Relaxed structures from a DFT study of CH2 adsorbed on TiN(111), with a full layer of NH in the places of the next N

They can include metastable forms and reference structures, such as a clean host or a free molecule. Learned potentials proposed many of the starting structures, and made any amorphous part.

A slab (CH14N48O12Ti48), relaxed in r2SCAN+rVV10 with the first 48 atoms held:
123
Lattice="10.3475 0 0 -5.1737 8.9612 0 0 0 27" pbc="T T F"
O 1.725 0 5
O 6.898 0 5
O -0.862 1.494 5
O 4.311 1.494 5
O 1.725 2.987 5
O 6.898 2.987 5
O -0.862 4.481 5
O 4.311 4.481 5
O -3.449 5.974 5
O 1.725 5.974 5
O -0.862 7.468 5
O 4.311 7.468 5
Ti 3.449 0 5.95
Ti 8.623 0 5.95
Ti 0.862 1.494 5.95
Ti 6.036 1.494 5.95
Ti -1.725 2.987 5.95
Ti 3.449 2.987 5.95
Ti 0.862 4.481 5.95
Ti 6.036 4.481 5.95
Ti -1.725 5.974 5.95
Ti 3.449 5.974 5.95
Ti -4.311 7.468 5.95
Ti 0.862 7.468 5.95
N 0 0 7.17
N 5.174 0 7.17
N 2.587 1.494 7.17
N 7.761 1.494 7.17
N 0 2.987 7.17
N 5.174 2.987 7.17
N -2.587 4.481 7.17
N 2.587 4.481 7.17
N 0 5.974 7.17
N 5.174 5.974 7.17
N -2.587 7.468 7.17
N 2.587 7.468 7.17
Ti 1.725 0 8.389
Ti 6.898 0 8.389
Ti -0.862 1.494 8.389
Ti 4.311 1.494 8.389
Ti 1.725 2.987 8.389
Ti 6.898 2.987 8.389
Ti -0.862 4.481 8.389
Ti 4.311 4.481 8.389
Ti -3.449 5.974 8.389
Ti 1.725 5.974 8.389
Ti -0.862 7.468 8.389
Ti 4.311 7.468 8.389
N 3.45 0.001 9.61
N 8.623 0 9.611
N 0.862 1.494 9.611
N 6.036 1.494 9.611
N -1.724 2.987 9.611
N 3.449 2.988 9.611
N 0.862 4.481 9.611
N 6.036 4.481 9.611
N -1.724 5.974 9.61
N 3.449 5.975 9.611
N -4.312 7.468 9.61
N 0.862 7.468 9.611
Ti 0 0.002 10.835
Ti 5.175 0.001 10.835
Ti 2.587 1.495 10.835
Ti 7.761 1.494 10.835
Ti 0.001 2.987 10.835
Ti 5.175 2.989 10.835
Ti -2.587 4.481 10.835
Ti 2.587 4.482 10.835
Ti 0.001 5.976 10.835
Ti 5.173 5.974 10.835
Ti -2.586 7.469 10.833
Ti 2.587 7.469 10.835
N 1.724 0.002 12.05
N 6.898 0 12.053
N -0.862 1.494 12.053
N 4.312 1.494 12.051
N 1.724 2.987 12.053
N 6.898 2.988 12.053
N -0.862 4.48 12.051
N 4.312 4.481 12.053
N -3.45 5.974 12.051
N 1.725 5.975 12.053
N -0.861 7.468 12.051
N 4.311 7.468 12.051
Ti 8.624 0.002 13.283
Ti 0.866 1.494 13.292
Ti 6.038 1.498 13.284
Ti -1.722 2.99 13.283
Ti 3.453 2.991 13.283
Ti 0.863 4.483 13.283
Ti 6.039 4.487 13.292
Ti -1.726 5.983 13.277
Ti 3.45 5.979 13.284
Ti -4.304 7.471 13.276
Ti 0.861 7.472 13.292
Ti -1.725 8.96 13.275
N 2.588 1.487 14.356
N 7.761 1.494 14.356
N 0 2.988 14.358
N 5.174 2.987 14.358
N -2.585 4.488 14.355
N 2.587 4.481 14.356
N -0.007 5.977 14.356
N 5.179 5.979 14.355
N -2.587 7.468 14.385
N 2.588 7.468 14.358
N -5.167 8.957 14.356
N -0.007 8.96 14.356
H 5.163 0.018 15.37
H 2.607 1.495 15.37
H 7.756 1.485 15.37
H -0.003 2.974 15.372
H 5.17 2.982 15.373
H -2.566 4.465 15.369
H 2.581 4.472 15.37
H -0.012 5.939 15.37
H 5.148 5.985 15.369
H 2.577 7.459 15.372
H 5.148 8.935 15.37
C -2.59 7.463 15.822
H -3.103 6.577 16.225
H -1.568 7.462 16.231
H -3.102 8.348 16.23

A slab (CH14N48O12Ti48), relaxed in r2SCAN+rVV10 with the first 48 atoms held:
123
Lattice="10.3475 0 0 -5.1737 8.9612 0 0 0 27" pbc="T T F"
O 1.725 0 5
O 6.898 0 5
O -0.862 1.494 5
O 4.311 1.494 5
O 1.725 2.987 5
O 6.898 2.987 5
O -0.862 4.481 5
O 4.311 4.481 5
O -3.449 5.974 5
O 1.725 5.974 5
O -0.862 7.468 5
O 4.311 7.468 5
Ti 3.449 0 5.95
Ti 8.623 0 5.95
Ti 0.862 1.494 5.95
Ti 6.036 1.494 5.95
Ti -1.725 2.987 5.95
Ti 3.449 2.987 5.95
Ti 0.862 4.481 5.95
Ti 6.036 4.481 5.95
Ti -1.725 5.974 5.95
Ti 3.449 5.974 5.95
Ti -4.311 7.468 5.95
Ti 0.862 7.468 5.95
N 0 0 7.17
N 5.174 0 7.17
N 2.587 1.494 7.17
N 7.761 1.494 7.17
N 0 2.987 7.17
N 5.174 2.987 7.17
N -2.587 4.481 7.17
N 2.587 4.481 7.17
N 0 5.974 7.17
N 5.174 5.974 7.17
N -2.587 7.468 7.17
N 2.587 7.468 7.17
Ti 1.725 0 8.389
Ti 6.898 0 8.389
Ti -0.862 1.494 8.389
Ti 4.311 1.494 8.389
Ti 1.725 2.987 8.389
Ti 6.898 2.987 8.389
Ti -0.862 4.481 8.389
Ti 4.311 4.481 8.389
Ti -3.449 5.974 8.389
Ti 1.725 5.974 8.389
Ti -0.862 7.468 8.389
Ti 4.311 7.468 8.389
N 3.449 0 9.611
N 8.623 0 9.61
N 0.863 1.494 9.61
N 6.036 1.494 9.611
N -1.724 2.987 9.611
N 3.449 2.987 9.611
N 0.862 4.481 9.611
N 6.037 4.481 9.611
N -1.725 5.974 9.611
N 3.449 5.975 9.611
N -4.311 7.468 9.61
N 0.862 7.468 9.611
Ti 0.001 0.001 10.833
Ti 5.173 0.001 10.835
Ti 2.588 1.494 10.835
Ti 7.761 1.495 10.835
Ti 0 2.989 10.835
Ti 5.174 2.988 10.835
Ti -2.586 4.481 10.835
Ti 2.588 4.482 10.835
Ti 0 5.975 10.835
Ti 5.174 5.974 10.835
Ti -2.586 7.469 10.835
Ti 2.587 7.468 10.835
N 1.726 0 12.051
N 6.898 0 12.051
N -0.863 1.495 12.051
N 4.311 1.494 12.053
N 1.725 2.988 12.05
N 6.899 2.988 12.053
N -0.863 4.481 12.053
N 4.311 4.481 12.053
N -3.449 5.974 12.051
N 1.725 5.974 12.053
N -0.862 7.469 12.053
N 4.311 7.467 12.051
Ti 3.448 0.004 13.292
Ti 8.631 0.004 13.276
Ti 0.861 1.492 13.275
Ti 6.038 1.496 13.284
Ti -1.721 2.988 13.292
Ti 3.451 2.991 13.284
Ti 0.865 4.484 13.283
Ti 6.039 4.484 13.284
Ti -1.723 5.977 13.284
Ti 3.453 5.98 13.292
Ti -4.313 7.476 13.276
Ti 0.864 7.472 13.284
N 0 0 14.386
N 5.175 0.001 14.358
N 2.58 1.492 14.355
N 7.767 1.489 14.356
N 0.002 2.981 14.355
N 5.174 2.988 14.355
N -2.587 4.482 14.358
N 2.587 4.481 14.358
N 0 5.975 14.355
N 5.176 5.981 14.355
N -2.594 7.471 14.356
N 2.592 7.473 14.355
H 2.575 1.511 15.37
H 7.738 1.466 15.37
H 0.021 2.986 15.37
H 5.169 2.978 15.37
H 2.584 4.475 15.372
H 7.757 4.468 15.372
H -0.005 5.965 15.37
H 5.194 5.96 15.369
H -2.599 7.434 15.37
H 2.564 7.479 15.369
H -0.009 8.953 15.372
C 5.172 8.958 15.823
H -0.509 0.884 16.231
H 4.656 8.074 16.228
H -4.153 8.953 16.231

A slab (CH14N48O12Ti48), relaxed in rev-vdW-DF2 with the first 48 atoms held:
123
Lattice="10.362 0 0 -5.181 8.9737 0 0 0 27.0378" pbc="T T F"
O 1.727 0 5.007
O 6.908 0 5.007
O -0.863 1.496 5.007
O 4.317 1.496 5.007
O 1.727 2.991 5.007
O 6.908 2.991 5.007
O -0.863 4.487 5.007
O 4.317 4.487 5.007
O -3.454 5.982 5.007
O 1.727 5.982 5.007
O -0.863 7.479 5.007
O 4.317 7.479 5.007
Ti 3.454 0 5.958
Ti 8.635 0 5.958
Ti 0.863 1.496 5.958
Ti 6.045 1.496 5.958
Ti -1.727 2.991 5.958
Ti 3.454 2.991 5.958
Ti 0.863 4.487 5.958
Ti 6.045 4.487 5.958
Ti -1.727 5.982 5.958
Ti 3.454 5.982 5.958
Ti -4.317 7.479 5.958
Ti 0.863 7.479 5.958
N 0 0 7.18
N 5.181 0 7.18
N 2.591 1.496 7.18
N 7.772 1.496 7.18
N 0 2.991 7.18
N 5.181 2.991 7.18
N -2.591 4.487 7.18
N 2.591 4.487 7.18
N 0 5.982 7.18
N 5.181 5.982 7.18
N -2.591 7.479 7.18
N 2.591 7.479 7.18
Ti 1.727 0 8.401
Ti 6.908 0 8.401
Ti -0.863 1.496 8.401
Ti 4.317 1.496 8.401
Ti 1.727 2.991 8.401
Ti 6.908 2.991 8.401
Ti -0.863 4.487 8.401
Ti 4.317 4.487 8.401
Ti -3.454 5.982 8.401
Ti 1.727 5.982 8.401
Ti -0.863 7.479 8.401
Ti 4.317 7.479 8.401
N 3.456 0.003 9.627
N 8.641 0.005 9.629
N 0.863 1.495 9.63
N 6.044 1.497 9.618
N -1.725 2.993 9.628
N 3.449 2.989 9.627
N 0.865 4.481 9.627
N 6.043 4.49 9.617
N -1.724 5.981 9.616
N 3.456 5.987 9.614
N -4.318 7.485 9.628
N 0.869 7.479 9.619
Ti 5.195 0.005 10.848
Ti 7.762 1.503 10.839
Ti 5.186 2.99 10.84
Ti -2.594 4.504 10.849
Ti 2.604 4.508 10.829
Ti -0.003 5.985 10.84
Ti 5.17 5.989 10.848
Ti -2.575 7.474 10.828
Ti 0.009 0.015 10.885
Ti 2.577 1.495 10.871
Ti 0.009 2.979 10.872
Ti 2.604 7.475 10.854
N 1.714 0.021 12.096
N 6.904 0.004 12.056
N -0.835 1.489 12.106
N 4.32 1.496 12.055
N 1.711 2.962 12.095
N 6.907 2.992 12.057
N -0.865 4.49 12.054
N 4.313 4.489 12.056
N -3.447 5.987 12.05
N 1.73 5.981 12.056
N -0.865 7.478 12.057
N 4.321 7.483 12.077
Ti -4.26 7.428 13.22
Ti 8.571 0.016 13.259
Ti 6.033 1.506 13.3
Ti 3.45 3 13.269
Ti 8.621 2.998 13.272
Ti 0.873 4.487 13.269
Ti 6.043 4.479 13.275
Ti -1.712 5.977 13.3
Ti 3.457 5.988 13.302
Ti 0.862 7.478 13.283
Ti -1.717 8.962 13.274
Ti 0.837 1.446 13.622
N 2.68 1.5 14.39
N 7.76 1.499 14.374
N 5.182 2.999 14.372
N -0.04 3.084 14.383
N 2.592 4.489 14.366
N 7.765 4.49 14.372
N 0 5.985 14.37
N 5.175 5.983 14.389
N -2.591 7.472 14.374
N 2.572 7.467 14.376
N 0.002 8.972 14.373
N 5.049 8.838 14.602
H 4.898 7.856 14.918
H 2.814 1.495 15.402
H 7.759 1.476 15.398
H 5.172 3.005 15.396
H -0.13 3.199 15.394
H 2.583 4.479 15.39
H 7.751 4.474 15.396
H 5.25 5.822 15.399
H 0.028 5.984 15.393
H -2.597 7.446 15.397
H 2.544 7.487 15.4
H 0.001 8.95 15.396
C 0.363 0.734 15.604
H 1.163 0.31 16.231
H -0.405 1.271 16.183

A slab (CH14N48O12Ti48), relaxed in vdW-DF2 with the first 48 atoms held:
123
Lattice="10.6041 0 0 -5.3021 9.1834 0 0 0 27.6696" pbc="T T F"
O 1.768 0 5.124
O 7.069 0 5.124
O -0.883 1.531 5.124
O 4.418 1.531 5.124
O 1.768 3.061 5.124
O 7.069 3.061 5.124
O -0.883 4.592 5.124
O 4.418 4.592 5.124
O -3.535 6.122 5.124
O 1.768 6.122 5.124
O -0.883 7.653 5.124
O 4.418 7.653 5.124
Ti 3.534 0 6.098
Ti 8.837 0 6.098
Ti 0.883 1.531 6.098
Ti 6.186 1.531 6.098
Ti -1.768 3.061 6.098
Ti 3.534 3.061 6.098
Ti 0.883 4.592 6.098
Ti 6.186 4.592 6.098
Ti -1.768 6.122 6.098
Ti 3.534 6.122 6.098
Ti -4.418 7.653 6.098
Ti 0.883 7.653 6.098
N 0 0 7.348
N 5.302 0 7.348
N 2.651 1.531 7.348
N 7.953 1.531 7.348
N 0 3.061 7.348
N 5.302 3.061 7.348
N -2.651 4.592 7.348
N 2.651 4.592 7.348
N 0 6.122 7.348
N 5.302 6.122 7.348
N -2.651 7.653 7.348
N 2.651 7.653 7.348
Ti 1.768 0 8.597
Ti 7.069 0 8.597
Ti -0.883 1.531 8.597
Ti 4.418 1.531 8.597
Ti 1.768 3.061 8.597
Ti 7.069 3.061 8.597
Ti -0.883 4.592 8.597
Ti 4.418 4.592 8.597
Ti -3.535 6.122 8.597
Ti 1.768 6.122 8.597
Ti -0.883 7.653 8.597
Ti 4.418 7.653 8.597
N 6.184 1.532 9.838
N 6.184 4.595 9.84
N -1.764 6.12 9.836
N 3.537 6.129 9.834
N 0.889 7.654 9.843
N 3.536 0.002 9.851
N 8.843 0.006 9.855
N 0.882 1.53 9.854
N -1.766 3.062 9.853
N 3.529 3.059 9.851
N 0.885 4.586 9.851
N -4.418 7.661 9.853
Ti 5.321 0.01 11.103
Ti 2.626 1.53 11.131
Ti 7.934 1.537 11.086
Ti 0.016 3.04 11.132
Ti 5.31 3.055 11.091
Ti -2.655 4.617 11.103
Ti 2.67 4.624 11.076
Ti -0.009 6.125 11.091
Ti 5.284 6.128 11.096
Ti -2.631 7.643 11.073
Ti 2.67 7.646 11.105
Ti 0.013 0.027 11.151
N 7.066 0.004 12.337
N 4.423 1.53 12.332
N 7.067 3.058 12.335
N -0.886 4.596 12.331
N 4.414 4.594 12.333
N -3.528 6.126 12.329
N 1.772 6.12 12.332
N -0.887 7.65 12.335
N 1.752 0.017 12.384
N -0.857 1.521 12.394
N 1.758 3.042 12.367
N 4.422 7.658 12.357
Ti -4.351 7.588 13.515
Ti 8.759 0.02 13.568
Ti 6.166 1.543 13.63
Ti 3.526 3.072 13.568
Ti 8.82 3.066 13.571
Ti 0.898 4.59 13.57
Ti 6.183 4.579 13.587
Ti -1.745 6.111 13.634
Ti 3.54 6.128 13.629
Ti 0.883 7.651 13.594
Ti -1.758 9.164 13.576
Ti 0.856 1.474 14.014
N 2.735 1.533 14.707
N 7.933 1.538 14.686
N 5.299 3.066 14.685
N -0.037 3.151 14.698
N 2.654 4.593 14.677
N 7.947 4.593 14.683
N 0.002 6.122 14.684
N 5.299 6.114 14.695
N -2.646 7.642 14.685
N 2.629 7.637 14.689
N 0 9.181 14.684
N 5.152 9.045 14.959
H 4.996 8.095 15.304
H 2.897 1.53 15.711
H 7.946 1.526 15.706
H 5.278 3.093 15.704
H -0.14 3.29 15.699
H 2.642 4.576 15.696
H 7.926 4.569 15.702
H 5.374 5.994 15.705
H 0.046 6.121 15.702
H -2.663 7.636 15.704
H 2.601 7.663 15.708
H -0.008 9.152 15.703
C 0.348 0.745 15.986
H 1.123 0.309 16.619
H -0.422 1.271 16.556

A slab (CH14N48O12Ti48), relaxed in RPBE with the first 48 atoms held:
123
Lattice="10.4686 0 0 -5.2343 9.066 0 0 0 27.3159" pbc="T T F"
O 1.745 0 5.059
O 6.979 0 5.059
O -0.872 1.512 5.059
O 4.361 1.512 5.059
O 1.745 3.022 5.059
O 6.979 3.022 5.059
O -0.872 4.533 5.059
O 4.361 4.533 5.059
O -3.489 6.044 5.059
O 1.745 6.044 5.059
O -0.872 7.555 5.059
O 4.361 7.555 5.059
Ti 3.489 0 6.02
Ti 8.724 0 6.02
Ti 0.872 1.512 6.02
Ti 6.107 1.512 6.02
Ti -1.745 3.022 6.02
Ti 3.489 3.022 6.02
Ti 0.872 4.533 6.02
Ti 6.107 4.533 6.02
Ti -1.745 6.044 6.02
Ti 3.489 6.044 6.02
Ti -4.361 7.555 6.02
Ti 0.872 7.555 6.02
N 0 0 7.254
N 5.234 0 7.254
N 2.617 1.512 7.254
N 7.852 1.512 7.254
N 0 3.022 7.254
N 5.234 3.022 7.254
N -2.617 4.533 7.254
N 2.617 4.533 7.254
N 0 6.044 7.254
N 5.234 6.044 7.254
N -2.617 7.555 7.254
N 2.617 7.555 7.254
Ti 1.745 0 8.487
Ti 6.979 0 8.487
Ti -0.872 1.512 8.487
Ti 4.361 1.512 8.487
Ti 1.745 3.022 8.487
Ti 6.979 3.022 8.487
Ti -0.872 4.533 8.487
Ti 4.361 4.533 8.487
Ti -3.489 6.044 8.487
Ti 1.745 6.044 8.487
Ti -0.872 7.555 8.487
Ti 4.361 7.555 8.487
N 3.491 0.003 9.726
N 8.73 0.006 9.729
N 0.871 1.51 9.73
N 6.106 1.513 9.716
N -1.744 3.024 9.728
N 3.484 3.021 9.726
N 0.874 4.528 9.726
N 6.105 4.537 9.716
N -1.741 6.043 9.713
N 3.492 6.051 9.712
N -4.362 7.563 9.727
N 0.878 7.556 9.718
Ti 7.837 1.518 10.948
Ti 2.633 4.56 10.939
Ti -2.599 7.548 10.936
Ti 0.01 0.02 11.006
Ti 5.25 0.007 10.961
Ti 2.599 1.511 10.986
Ti 0.012 3.007 10.988
Ti 5.24 3.02 10.952
Ti -2.621 4.554 10.962
Ti -0.005 6.047 10.953
Ti 5.221 6.051 10.959
Ti 2.633 7.551 10.967
N 1.73 0.021 12.226
N 6.976 0.005 12.181
N -0.844 1.504 12.236
N 4.364 1.512 12.177
N 1.732 2.997 12.216
N 6.977 3.022 12.18
N -0.873 4.536 12.176
N 4.357 4.536 12.179
N -3.482 6.048 12.173
N 1.749 6.042 12.178
N -0.874 7.554 12.179
N 4.367 7.562 12.203
Ti -4.297 7.496 13.35
Ti 8.651 0.019 13.398
Ti 6.091 1.523 13.44
Ti 3.485 3.034 13.4
Ti 8.707 3.03 13.402
Ti 0.885 4.534 13.401
Ti 6.105 4.524 13.411
Ti -1.725 6.036 13.442
Ti 3.494 6.052 13.443
Ti 0.871 7.554 13.418
Ti -1.734 9.051 13.406
Ti 0.844 1.456 13.817
N 2.703 1.515 14.535
N 7.831 1.518 14.512
N 5.233 3.029 14.512
N -0.038 3.112 14.527
N 2.62 4.536 14.505
N 7.845 4.536 14.51
N 0.001 6.045 14.51
N 5.23 6.046 14.528
N -2.612 7.545 14.51
N 2.596 7.543 14.516
N 0 9.065 14.511
N 5.093 8.935 14.778
H 4.946 7.956 15.08
H 2.854 1.51 15.542
H 7.835 1.501 15.533
H 5.222 3.043 15.532
H -0.136 3.239 15.532
H 2.61 4.523 15.525
H 7.828 4.519 15.531
H 5.302 5.898 15.537
H 0.033 6.047 15.53
H -2.623 7.525 15.53
H 2.567 7.561 15.537
H 0 9.041 15.531
C 0.36 0.736 15.796
H 1.146 0.297 16.427
H -0.408 1.261 16.384

A slab (CH14N48O12Ti48), relaxed in rev-vdW-DF2 with the first 48 atoms held:
123
Lattice="10.362 0 0 -5.181 8.9737 0 0 0 27.0378" pbc="T T F"
O 1.727 0 5.007
O 6.908 0 5.007
O -0.863 1.496 5.007
O 4.317 1.496 5.007
O 1.727 2.991 5.007
O 6.908 2.991 5.007
O -0.863 4.487 5.007
O 4.317 4.487 5.007
O -3.454 5.982 5.007
O 1.727 5.982 5.007
O -0.863 7.479 5.007
O 4.317 7.479 5.007
Ti 3.454 0 5.958
Ti 8.635 0 5.958
Ti 0.863 1.496 5.958
Ti 6.045 1.496 5.958
Ti -1.727 2.991 5.958
Ti 3.454 2.991 5.958
Ti 0.863 4.487 5.958
Ti 6.045 4.487 5.958
Ti -1.727 5.982 5.958
Ti 3.454 5.982 5.958
Ti -4.317 7.479 5.958
Ti 0.863 7.479 5.958
N 0 0 7.18
N 5.181 0 7.18
N 2.591 1.496 7.18
N 7.772 1.496 7.18
N 0 2.991 7.18
N 5.181 2.991 7.18
N -2.591 4.487 7.18
N 2.591 4.487 7.18
N 0 5.982 7.18
N 5.181 5.982 7.18
N -2.591 7.479 7.18
N 2.591 7.479 7.18
Ti 1.727 0 8.401
Ti 6.908 0 8.401
Ti -0.863 1.496 8.401
Ti 4.317 1.496 8.401
Ti 1.727 2.991 8.401
Ti 6.908 2.991 8.401
Ti -0.863 4.487 8.401
Ti 4.317 4.487 8.401
Ti -3.454 5.982 8.401
Ti 1.727 5.982 8.401
Ti -0.863 7.479 8.401
Ti 4.317 7.479 8.401
N 3.454 0.001 9.623
N 8.635 0 9.624
N 0.864 1.496 9.623
N 6.045 1.496 9.624
N -1.726 2.992 9.624
N 3.454 2.992 9.624
N 0.863 4.487 9.624
N 6.045 4.487 9.624
N -1.727 5.983 9.623
N 3.454 5.984 9.624
N -4.318 7.479 9.623
N 0.864 7.479 9.624
Ti -2.59 7.48 10.849
Ti 0.001 0.003 10.851
Ti 5.183 0.002 10.851
Ti 2.59 1.498 10.85
Ti 7.772 1.497 10.85
Ti 0.001 2.992 10.85
Ti 5.182 2.994 10.851
Ti -2.59 4.488 10.851
Ti 2.591 4.489 10.85
Ti 0.001 5.985 10.851
Ti 5.181 5.983 10.85
Ti 2.591 7.48 10.851
N 1.726 0.002 12.066
N 6.908 0 12.069
N -0.863 1.497 12.069
N 4.318 1.497 12.066
N 1.727 2.992 12.069
N 6.908 2.992 12.069
N -0.863 4.487 12.067
N 4.318 4.487 12.069
N -3.454 5.982 12.066
N 1.727 5.984 12.069
N -0.862 7.479 12.066
N 4.317 7.479 12.067
Ti 8.636 0.002 13.298
Ti 0.867 1.495 13.306
Ti 6.046 1.5 13.299
Ti -1.724 2.994 13.298
Ti 3.457 2.994 13.298
Ti 0.864 4.489 13.298
Ti 6.048 4.493 13.306
Ti -1.728 5.991 13.291
Ti 3.454 5.987 13.298
Ti -4.311 7.481 13.29
Ti 0.861 7.481 13.306
Ti -1.728 8.972 13.289
N 2.593 1.489 14.38
N 7.772 1.496 14.381
N 0 2.993 14.383
N 5.181 2.991 14.383
N -2.588 4.495 14.38
N 2.591 4.488 14.381
N -0.007 5.985 14.38
N 5.186 5.988 14.38
N -2.59 7.479 14.414
N 2.592 7.479 14.383
N -5.175 8.969 14.38
N -0.007 8.973 14.38
H 5.168 0.019 15.404
H 2.612 1.496 15.404
H 7.769 1.489 15.405
H -0.001 2.98 15.407
H 5.179 2.989 15.407
H -2.57 4.473 15.403
H 2.586 4.481 15.405
H -0.011 5.95 15.404
H 5.157 5.994 15.404
H 2.582 7.471 15.407
H 5.158 8.95 15.404
C -2.592 7.476 15.855
H -3.108 6.584 16.264
H -1.561 7.476 16.266
H -3.108 8.369 16.266

A slab (CH14N48O12Ti48), relaxed in vdW-DF2 with the first 48 atoms held:
123
Lattice="10.6041 0 0 -5.3021 9.1834 0 0 0 27.6696" pbc="T T F"
O 1.768 0 5.124
O 7.069 0 5.124
O -0.883 1.531 5.124
O 4.418 1.531 5.124
O 1.768 3.061 5.124
O 7.069 3.061 5.124
O -0.883 4.592 5.124
O 4.418 4.592 5.124
O -3.535 6.122 5.124
O 1.768 6.122 5.124
O -0.883 7.653 5.124
O 4.418 7.653 5.124
Ti 3.534 0 6.098
Ti 8.837 0 6.098
Ti 0.883 1.531 6.098
Ti 6.186 1.531 6.098
Ti -1.768 3.061 6.098
Ti 3.534 3.061 6.098
Ti 0.883 4.592 6.098
Ti 6.186 4.592 6.098
Ti -1.768 6.122 6.098
Ti 3.534 6.122 6.098
Ti -4.418 7.653 6.098
Ti 0.883 7.653 6.098
N 0 0 7.348
N 5.302 0 7.348
N 2.651 1.531 7.348
N 7.953 1.531 7.348
N 0 3.061 7.348
N 5.302 3.061 7.348
N -2.651 4.592 7.348
N 2.651 4.592 7.348
N 0 6.122 7.348
N 5.302 6.122 7.348
N -2.651 7.653 7.348
N 2.651 7.653 7.348
Ti 1.768 0 8.597
Ti 7.069 0 8.597
Ti -0.883 1.531 8.597
Ti 4.418 1.531 8.597
Ti 1.768 3.061 8.597
Ti 7.069 3.061 8.597
Ti -0.883 4.592 8.597
Ti 4.418 4.592 8.597
Ti -3.535 6.122 8.597
Ti 1.768 6.122 8.597
Ti -0.883 7.653 8.597
Ti 4.418 7.653 8.597
N 3.535 0.001 9.847
N 8.837 0 9.848
N 0.884 1.531 9.848
N 6.186 1.531 9.848
N -1.767 3.062 9.848
N 3.535 3.062 9.848
N 0.883 4.592 9.848
N 6.186 4.592 9.848
N -1.767 6.123 9.847
N 3.535 6.123 9.848
N -4.418 7.653 9.847
N 0.884 7.653 9.848
Ti 0.001 0.002 11.104
Ti 5.303 0.002 11.104
Ti 2.651 1.532 11.104
Ti 7.954 1.532 11.102
Ti 0.001 3.062 11.102
Ti 5.303 3.064 11.103
Ti -2.651 4.593 11.104
Ti 2.652 4.593 11.102
Ti 0.001 6.124 11.104
Ti 5.302 6.123 11.104
Ti -2.65 7.654 11.102
Ti 2.651 7.654 11.103
N 1.767 0.001 12.347
N 7.07 0 12.347
N -0.883 1.532 12.347
N 4.419 1.531 12.346
N 1.767 3.062 12.347
N 7.069 3.062 12.347
N -0.884 4.592 12.346
N 4.419 4.592 12.347
N -3.535 6.123 12.347
N 1.768 6.123 12.347
N -0.884 7.653 12.348
N 4.418 7.653 12.346
Ti 8.838 0.002 13.613
Ti 0.887 1.531 13.622
Ti 6.187 1.535 13.613
Ti -1.765 3.064 13.613
Ti 3.538 3.064 13.613
Ti 0.884 4.594 13.613
Ti 6.189 4.597 13.622
Ti -1.77 6.133 13.61
Ti 3.535 6.127 13.614
Ti -4.409 7.656 13.609
Ti 0.882 7.656 13.622
Ti -1.769 9.18 13.608
N 5.297 -0.001 14.694
N 2.652 1.526 14.694
N 7.953 1.531 14.694
N 0 3.063 14.696
N 5.302 3.061 14.697
N -2.65 4.597 14.694
N 2.651 4.592 14.694
N -0.005 6.124 14.694
N 5.306 6.126 14.694
N -2.651 7.653 14.737
N 2.652 7.653 14.697
N -5.297 9.181 14.694
H 5.298 0.017 15.713
H 2.667 1.537 15.713
H 7.951 1.526 15.713
H -0.002 3.056 15.716
H 5.299 3.057 15.716
H -2.636 4.578 15.713
H 2.648 4.587 15.713
H -0.005 6.098 15.713
H 5.281 6.129 15.714
H 2.648 7.649 15.716
H 5.283 9.169 15.714
C -2.651 7.654 16.201
H -3.163 6.768 16.604
H -1.628 7.653 16.606
H -3.163 8.539 16.605
